Relaxed structures from a DFT study of P on N's site in Si3N4 (P63/m)

They can include metastable forms, forms that only their symmetry keeps from distorting, and reference structures, such as a clean host or a free molecule. Many lattices were held, and may come from another functional. Learned potentials proposed many of the starting structures, and made any amorphous part.

A supercell with the defect (47 N, 1 P and 36 Si atoms, charge +2), relaxed in r2SCAN:
84
Lattice="3.8027 -6.5865 -5.8122 3.8027 6.5865 -5.8122 7.6055 0 5.8122" pbc="T T T"
N 9.795 -0.085 -9.419
N 6.607 2.177 -9.416
Si 9.916 -1.105 -8.051
Si 5.378 -1.527 -7.983
Si 7.392 2.671 -7.948
N 10.054 -0.244 -6.589
Si 9.87 1.493 -6.567
Si 7.803 -2.652 -6.532
N 6.225 -1.962 -6.532
Si 5.131 1.11 -6.545
N 6.585 2.07 -6.531
N 11.408 -2.195 -5.184
N 5.182 -4.543 -5.09
Si 3.579 -3.897 -5.073
N 8.612 -2.141 -5.092
Si 5.388 -1.538 -5.072
Si 12.99 -1.519 -5.101
Si 10.032 -1.163 -5.101
N 5.147 0.173 -5.09
N 12.852 0.199 -5.092
N 9.03 1.806 -5.095
Si 7.403 2.275 -5.065
N 4.654 4.45 -5.094
Si 5.874 5.625 -5.064
N 3.803 -2.195 -5.032
P 7.606 4.391 -4.544
Si 5.99 -4.945 -3.621
N 7.602 -4.352 -3.637
N 10.395 -4.35 -3.633
Si 7.817 -2.633 -3.628
N 6.219 -1.954 -3.603
N 13.78 -1.996 -3.632
N 2.385 -0.223 -3.603
N 10.049 -0.241 -3.632
Si 5.09 1.074 -3.621
Si 12.825 1.133 -3.629
Si 9.885 1.466 -3.629
N 6.584 1.94 -3.608
N 3.771 2.173 -3.637
N 11.444 2.18 -3.637
Si 3.932 3.88 -3.629
N 7.605 4.391 -2.695
Si 11.199 -3.894 -2.171
N 8.648 -2.18 -2.186
Si 10.042 -1.165 -2.171
N 12.801 0.188 -2.187
N 9.01 1.965 -2.204
Si 7.408 2.554 -2.24
N 4.801 4.389 -2.203
Si 9.295 5.139 -2.239
N 5.202 -4.534 -2.139
N 11.408 -2.195 -2.149
Si 5.399 -1.52 -2.135
Si 2.42 -1.15 -2.135
N 5.129 0.186 -2.139
N 3.803 -2.195 -1.991
Si 5.18 1.214 -0.754
N 6.593 2.243 -0.778
Si 11.569 3.879 -0.754
N 9.972 4.589 -0.777
Si 9.013 -5.431 -0.721
N 7.632 -4.401 -0.728
N 10.399 -4.41 -0.72
Si 7.882 -2.697 -0.732
N 6.323 -1.919 -0.718
N 2.302 -0.151 -0.718
N 9.995 -0.214 -0.72
Si 9.804 1.497 -0.721
Si 2.198 1.588 -0.732
N 3.799 2.223 -0.728
N 11.386 2.178 -0.728
N 8.685 -2.215 0.722
Si 5.737 -1.312 0.748
Si 10.046 -1.151 0.74
N 5.33 0.331 0.717
N 8.957 1.943 0.72
Si 7.4 2.683 0.71
Si 7.933 -2.715 2.192
N 6.437 -1.854 2.205
Si 5.196 1.241 2.183
Si 9.78 1.5 2.183
N 5.202 0.234 3.608
N 8.973 1.994 3.625
N 8.683 -2.237 3.674

A supercell with the defect (47 N, 1 P and 36 Si atoms, charge +2), relaxed in HSE06:
84
Lattice="3.8027 -6.5865 -5.8122 3.8027 6.5865 -5.8122 7.6055 0 5.8122" pbc="T T T"
N 9.799 -0.083 -9.42
N 6.604 2.179 -9.416
Si 9.917 -1.105 -8.053
Si 5.379 -1.529 -7.983
Si 7.389 2.673 -7.948
N 10.053 -0.244 -6.591
Si 9.868 1.493 -6.567
Si 7.804 -2.653 -6.532
N 6.225 -1.964 -6.533
Si 5.13 1.11 -6.544
N 6.582 2.074 -6.53
N 11.408 -2.195 -5.187
N 5.18 -4.546 -5.089
Si 3.577 -3.897 -5.073
N 8.613 -2.143 -5.091
Si 5.389 -1.54 -5.073
Si 12.99 -1.52 -5.103
Si 10.032 -1.162 -5.103
N 5.15 0.173 -5.089
N 12.85 0.199 -5.092
N 9.029 1.805 -5.096
Si 7.402 2.274 -5.064
N 4.654 4.452 -5.095
Si 5.874 5.626 -5.064
N 3.803 -2.195 -5.032
P 7.606 4.391 -4.533
Si 5.989 -4.943 -3.619
N 7.602 -4.352 -3.637
N 10.396 -4.351 -3.634
Si 7.819 -2.634 -3.628
N 6.219 -1.957 -3.604
N 13.781 -1.995 -3.634
N 2.388 -0.222 -3.604
N 10.048 -0.241 -3.634
Si 5.089 1.072 -3.619
Si 12.823 1.133 -3.628
Si 9.885 1.467 -3.629
N 6.581 1.942 -3.608
N 3.771 2.173 -3.636
N 11.444 2.18 -3.637
Si 3.933 3.88 -3.629
N 7.605 4.391 -2.699
Si 11.198 -3.893 -2.172
N 8.648 -2.18 -2.185
Si 10.043 -1.164 -2.171
N 12.802 0.187 -2.186
N 9.009 1.965 -2.204
Si 7.407 2.555 -2.241
N 4.802 4.39 -2.203
Si 9.295 5.137 -2.241
N 5.198 -4.536 -2.138
N 11.408 -2.195 -2.15
Si 5.399 -1.524 -2.135
Si 2.423 -1.148 -2.135
N 5.133 0.184 -2.138
N 3.803 -2.195 -1.99
Si 5.181 1.213 -0.755
N 6.594 2.242 -0.779
Si 11.57 3.881 -0.754
N 9.973 4.589 -0.779
Si 9.011 -5.432 -0.721
N 7.631 -4.401 -0.728
N 10.397 -4.409 -0.721
Si 7.882 -2.698 -0.731
N 6.321 -1.924 -0.717
N 9.996 -0.212 -0.721
N 2.308 -0.15 -0.717
Si 9.804 1.499 -0.721
Si 2.199 1.589 -0.731
N 3.8 2.223 -0.728
N 11.386 2.179 -0.728
N 8.684 -2.212 0.724
Si 5.738 -1.313 0.749
Si 10.048 -1.149 0.739
N 5.331 0.33 0.717
N 8.958 1.945 0.72
Si 7.399 2.683 0.709
Si 7.935 -2.715 2.193
N 6.436 -1.857 2.205
Si 5.196 1.241 2.183
Si 9.781 1.503 2.184
N 5.203 0.233 3.608
N 8.972 1.994 3.627
N 8.683 -2.233 3.674

A supercell with the defect (47 N, 1 P and 36 Si atoms, charge +2), relaxed in PBEsol:
84
Lattice="3.8027 -6.5865 -5.8122 3.8027 6.5865 -5.8122 7.6055 0 5.8122" pbc="T T T"
N 6.184 -2.008 -9.444
N 9.801 -0.069 -9.417
N 6.59 2.176 -9.415
Si 9.935 -1.098 -8.053
Si 5.386 -1.544 -7.982
Si 7.371 2.675 -7.946
N 10.063 -0.231 -6.589
Si 9.863 1.506 -6.568
Si 7.822 -2.654 -6.533
N 6.236 -1.974 -6.532
Si 5.118 1.096 -6.545
N 6.567 2.066 -6.533
N 11.408 -2.195 -5.19
N 5.171 -4.532 -5.091
Si 3.56 -3.896 -5.073
N 8.626 -2.137 -5.091
Si 5.397 -1.556 -5.072
Si 12.998 -1.535 -5.101
Si 10.041 -1.148 -5.101
N 5.143 0.158 -5.091
N 12.849 0.185 -5.092
N 9.02 1.815 -5.096
Si 7.386 2.276 -5.065
N 4.667 4.454 -5.095
Si 5.883 5.639 -5.065
N 3.803 -2.195 -5.026
P 7.606 4.392 -4.547
Si 5.983 -4.925 -3.619
N 7.601 -4.352 -3.639
N 10.38 -4.352 -3.632
Si 7.834 -2.636 -3.629
N 6.228 -1.968 -3.602
N 2.393 -0.208 -3.602
N 10.055 -0.226 -3.632
Si 5.077 1.058 -3.62
Si 12.813 1.12 -3.63
Si 9.877 1.483 -3.629
N 6.567 1.938 -3.606
N 3.771 2.173 -3.638
N 11.444 2.18 -3.638
Si 3.951 3.878 -3.628
N 7.605 4.391 -2.701
Si 11.181 -3.892 -2.171
N 8.664 -2.178 -2.187
Si 10.052 -1.15 -2.17
N 12.796 0.173 -2.188
N 9.001 1.983 -2.204
Si 7.392 2.567 -2.241
N 4.822 4.387 -2.204
Si 9.293 5.118 -2.241
N 5.19 -4.518 -2.138
N 11.408 -2.195 -2.146
Si 5.406 -1.54 -2.134
Si 2.434 -1.134 -2.134
N 5.121 0.168 -2.138
N 3.803 -2.195 -1.973
Si 5.173 1.202 -0.756
N 6.578 2.244 -0.778
Si 11.584 3.879 -0.756
N 9.979 4.575 -0.777
Si 9.001 -5.447 -0.722
N 7.631 -4.402 -0.728
N 10.384 -4.414 -0.721
Si 7.9 -2.702 -0.732
N 6.336 -1.933 -0.721
N 9.999 -0.198 -0.72
N 2.308 -0.133 -0.721
Si 9.796 1.515 -0.722
Si 2.193 1.607 -0.733
N 3.8 2.224 -0.728
N 11.386 2.179 -0.728
N 8.7 -2.211 0.722
Si 5.746 -1.327 0.748
Si 10.057 -1.135 0.74
N 5.328 0.318 0.716
N 8.947 1.953 0.72
Si 7.382 2.684 0.711
Si 7.954 -2.718 2.193
N 6.447 -1.867 2.208
Si 5.186 1.226 2.183
Si 9.774 1.517 2.183
N 5.19 0.217 3.608
N 8.963 2.006 3.624
N 8.703 -2.236 3.675

A supercell with the defect (47 N, 1 P and 36 Si atoms, charge +2), relaxed in RPBE:
84
Lattice="3.8027 -6.5865 -5.8122 3.8027 6.5865 -5.8122 7.6055 0 5.8122" pbc="T T T"
N 6.184 -2.004 -9.444
N 9.791 -0.071 -9.417
N 6.596 2.172 -9.415
Si 9.93 -1.098 -8.053
Si 5.385 -1.54 -7.983
Si 7.375 2.674 -7.946
N 10.06 -0.233 -6.59
Si 9.864 1.505 -6.568
Si 7.819 -2.652 -6.533
N 6.237 -1.967 -6.532
Si 5.121 1.097 -6.545
N 6.572 2.062 -6.533
N 11.408 -2.195 -5.191
N 5.172 -4.534 -5.091
Si 3.563 -3.897 -5.073
N 8.621 -2.133 -5.092
Si 5.396 -1.552 -5.072
Si 12.998 -1.533 -5.102
Si 10.039 -1.15 -5.102
N 5.144 0.16 -5.091
N 12.855 0.187 -5.092
N 9.022 1.815 -5.096
Si 7.389 2.275 -5.065
N 4.667 4.453 -5.095
Si 5.881 5.638 -5.065
N 3.803 -2.195 -5.025
P 7.606 4.392 -4.555
Si 5.983 -4.928 -3.62
N 7.601 -4.352 -3.639
N 10.383 -4.354 -3.633
Si 7.831 -2.634 -3.629
N 6.228 -1.961 -3.602
N 2.386 -0.212 -3.602
N 10.052 -0.228 -3.632
Si 5.079 1.059 -3.62
Si 12.817 1.122 -3.63
Si 9.878 1.48 -3.629
N 6.574 1.929 -3.606
N 3.771 2.173 -3.638
N 11.444 2.18 -3.639
Si 3.948 3.879 -3.628
N 7.605 4.391 -2.696
Si 11.184 -3.894 -2.171
N 8.659 -2.175 -2.188
Si 10.049 -1.152 -2.17
N 12.8 0.175 -2.188
N 9.002 1.98 -2.204
Si 7.395 2.563 -2.242
N 4.818 4.388 -2.203
Si 9.294 5.123 -2.241
N 5.193 -4.52 -2.138
N 11.408 -2.195 -2.146
Si 5.405 -1.536 -2.133
Si 2.43 -1.137 -2.133
N 5.122 0.171 -2.138
N 3.803 -2.195 -1.969
Si 5.174 1.204 -0.756
N 6.581 2.242 -0.778
Si 11.582 3.879 -0.755
N 9.979 4.578 -0.777
Si 9.004 -5.445 -0.721
N 7.632 -4.402 -0.728
N 10.389 -4.418 -0.721
Si 7.898 -2.7 -0.732
N 6.336 -1.927 -0.72
N 9.993 -0.201 -0.72
N 2.303 -0.135 -0.72
Si 9.796 1.511 -0.721
Si 2.192 1.604 -0.733
N 3.799 2.224 -0.727
N 11.386 2.178 -0.727
N 8.698 -2.212 0.722
Si 5.745 -1.325 0.748
Si 10.054 -1.137 0.74
N 5.326 0.319 0.716
N 8.945 1.947 0.72
Si 7.385 2.683 0.71
Si 7.951 -2.717 2.193
N 6.451 -1.857 2.208
Si 5.188 1.228 2.184
Si 9.774 1.513 2.183
N 5.193 0.22 3.608
N 8.963 2.001 3.624
N 8.7 -2.237 3.675
